Relaxed structures from a DFT study of gaseous C2Cl4; name: tetrachloroethylene

They can include metastable forms and fragments. An ion may have rearranged or come apart. Learned potentials proposed many of the starting structures.

The neutral form of the molecule with SMILES ClC(Cl)=C(Cl)Cl (2 C and 4 Cl atoms, singlet), relaxed in ωB97X-D3(BJ):
6
pbc="F F F"
Cl -1.531 -1.187 0.908
C -0.659 -0.081 -0.058
Cl -1.592 0.802 -1.183
C 0.659 0.082 0.058
Cl 1.593 -0.806 1.179
Cl 1.53 1.191 -0.904

The cation of the molecule with SMILES ClC(Cl)=C(Cl)Cl (2 C and 4 Cl atoms, charge +1, doublet), relaxed in ωB97X-D3(BJ):
6
pbc="F F F"
Cl -1.48 -1.285 0.776
C -0.688 -0.137 -0.119
Cl -1.525 0.683 -1.291
C 0.688 0.138 0.117
Cl 1.52 -0.684 1.29
Cl 1.485 1.286 -0.774

The anion of the molecule with SMILES ClC(Cl)=C(Cl)Cl (2 C and 4 Cl atoms, charge -1, doublet), relaxed in ωB97X-D3(BJ):
6
pbc="F F F"
Cl -1.61 -1.147 0.838
C -0.71 -0.005 -0.099
Cl -1.632 0.628 -1.454
C 0.533 0.315 0.2
Cl 1.994 -1.241 1.231
Cl 1.424 1.45 -0.716

The neutral form of the molecule with SMILES Cl[C]=C(Cl)Cl (2 C and 3 Cl atoms, doublet), relaxed in ωB97X-D3(BJ):
5
pbc="F F F"
Cl 2.167 -0.378 -0.649
C 0.876 0.33 0.093
C -0.413 0.114 0.155
Cl -1.452 1.124 1.076
Cl -1.177 -1.189 -0.675

The cation of the molecule with SMILES Cl[C]=C(Cl)Cl (2 C and 3 Cl atoms, charge +1, singlet), relaxed in ωB97X-D3(BJ):
5
pbc="F F F"
Cl 2.287 -0.095 -0.516
C 0.772 -0.033 -0.175
C -0.496 0.02 0.111
Cl -1.031 1.218 1.17
Cl -1.532 -1.11 -0.59

The anion of the molecule with SMILES Cl[C]=C(Cl)Cl (2 C and 3 Cl atoms, charge -1, singlet), relaxed in ωB97X-D3(BJ):
5
pbc="F F F"
Cl 2.026 -0.509 -0.732
C 0.939 0.536 0.237
C -0.327 0.146 0.165
Cl -1.568 1.032 1.044
Cl -1.07 -1.204 -0.714
